Relaxed structures: Im-3m Li(110) on P63/mmc Zr(10-10)

8 cells of Li(110) on 4 of Zr(10-10), with [1-11] along [1-21-3]; the film is strained by +1.1% and −3.6% in the plane and +0.7% along its normal. The learned potential PET-MAD placed the film on the substrate, for up to three pairs of terminations. DFT then relaxed up to 6 Å on each side of the interface, with the rest of the substrate held and the rest of the film rigid, and the same atoms of each slab alone.

The interface (Li40Zr40), relaxed in r2SCAN+rVV10:
80
Lattice="3.2363 5.1401 0 -9.709 5.1401 0 0 0 38.4" pbc="T T F"
Zr -6.489 3.857 7.32
Zr -3.252 3.857 7.32
Zr -0.016 3.857 7.32
Zr -6.489 8.998 7.32
Zr -1.632 1.286 8.205
Zr -8.104 6.426 8.205
Zr -4.868 6.426 8.205
Zr -1.632 6.426 8.205
Zr -4.862 3.86 10.006
Zr -1.626 3.86 10.006
Zr 1.611 3.86 10.006
Zr -4.862 9 10.006
Zr -0.007 1.29 10.915
Zr -6.48 6.43 10.915
Zr -3.243 6.43 10.915
Zr -0.007 6.43 10.915
Zr -6.473 3.855 12.772
Zr -3.236 3.855 12.772
Zr 0 3.855 12.772
Zr -6.473 8.995 12.772
Zr -1.618 1.285 13.706
Zr -8.091 6.425 13.706
Zr -4.854 6.425 13.706
Zr -1.618 6.425 13.706
Zr -4.857 3.843 15.588
Zr -1.613 3.87 15.588
Zr 1.618 3.862 15.574
Zr -4.85 8.983 15.578
Zr 0.006 1.284 16.452
Zr -6.477 6.421 16.456
Zr -3.243 6.407 16.473
Zr 0.012 6.446 16.47
Zr -0.016 3.841 18.334
Zr -6.463 8.993 18.322
Zr -6.439 3.871 18.362
Zr -3.24 3.845 18.471
Zr -1.613 1.221 19.177
Zr -8.091 6.429 19.169
Zr -1.623 6.398 19.176
Zr -4.833 6.495 19.181
Li 1.817 3.876 21.153
Li -0.905 4.204 21.22
Li -5.164 8.918 21.161
Li -5.694 3.281 21.28
Li -3.528 5.214 21.548
Li -3.031 2.194 21.624
Li 0.047 1.425 21.795
Li -6.524 6.116 21.763
Li -1.66 6.299 23.719
Li -4.439 7.11 23.727
Li 1.185 5.574 23.785
Li -7.376 7.701 23.916
Li -0.534 3.121 23.986
Li -3.275 3.743 24.043
Li -5.979 4.44 24.002
Li -8.824 4.989 23.957
Li 0.184 1.516 26.351
Li -2.648 2.159 26.351
Li 1.802 4.086 26.351
Li -1.03 4.729 26.351
Li -3.861 5.371 26.351
Li -6.693 6.014 26.351
Li -2.243 7.941 26.351
Li -5.075 8.584 26.351
Li -0.423 3.124 28.777
Li -3.255 3.767 28.777
Li -6.087 4.409 28.777
Li -8.919 5.052 28.777
Li 1.195 5.694 28.777
Li -1.637 6.337 28.777
Li -4.469 6.979 28.777
Li -7.3 7.622 28.777
Li 0.183 1.519 31.149
Li -2.648 2.161 31.149
Li 1.801 4.089 31.149
Li -1.03 4.731 31.149
Li -3.862 5.374 31.149
Li -6.694 6.016 31.149
Li -2.244 7.944 31.149
Li -5.076 8.586 31.149

The strained slab of Im-3m Li(110) alone (Li40), relaxed in r2SCAN+rVV10:
40
Lattice="3.2363 5.1401 0 -9.709 5.1401 0 0 0 23.04" pbc="T T F"
Li 0.184 1.517 6.725
Li -2.648 2.16 6.725
Li 1.802 4.087 6.725
Li -1.03 4.73 6.725
Li -3.862 5.372 6.725
Li -6.694 6.015 6.725
Li -2.244 7.942 6.725
Li -5.075 8.585 6.725
Li -0.422 3.123 9.095
Li -3.254 3.765 9.095
Li -6.086 4.408 9.095
Li -8.917 5.05 9.095
Li 1.196 5.693 9.095
Li -1.636 6.335 9.095
Li -4.468 6.978 9.095
Li -7.299 7.62 9.095
Li 0.185 1.514 11.517
Li -2.646 2.156 11.517
Li 1.804 4.084 11.517
Li -1.028 4.726 11.517
Li -3.86 5.369 11.517
Li -6.692 6.012 11.517
Li -2.242 7.939 11.517
Li -5.074 8.582 11.517
Li -0.422 3.122 13.944
Li -3.254 3.765 13.944
Li -6.085 4.407 13.944
Li -8.917 5.05 13.944
Li 1.196 5.692 13.944
Li -1.635 6.335 13.944
Li -4.467 6.977 13.944
Li -7.299 7.62 13.944
Li 0.185 1.517 16.315
Li -2.647 2.159 16.315
Li 1.803 4.087 16.315
Li -1.029 4.729 16.315
Li -3.861 5.372 16.315
Li -6.692 6.014 16.315
Li -2.242 7.942 16.315
Li -5.074 8.585 16.315
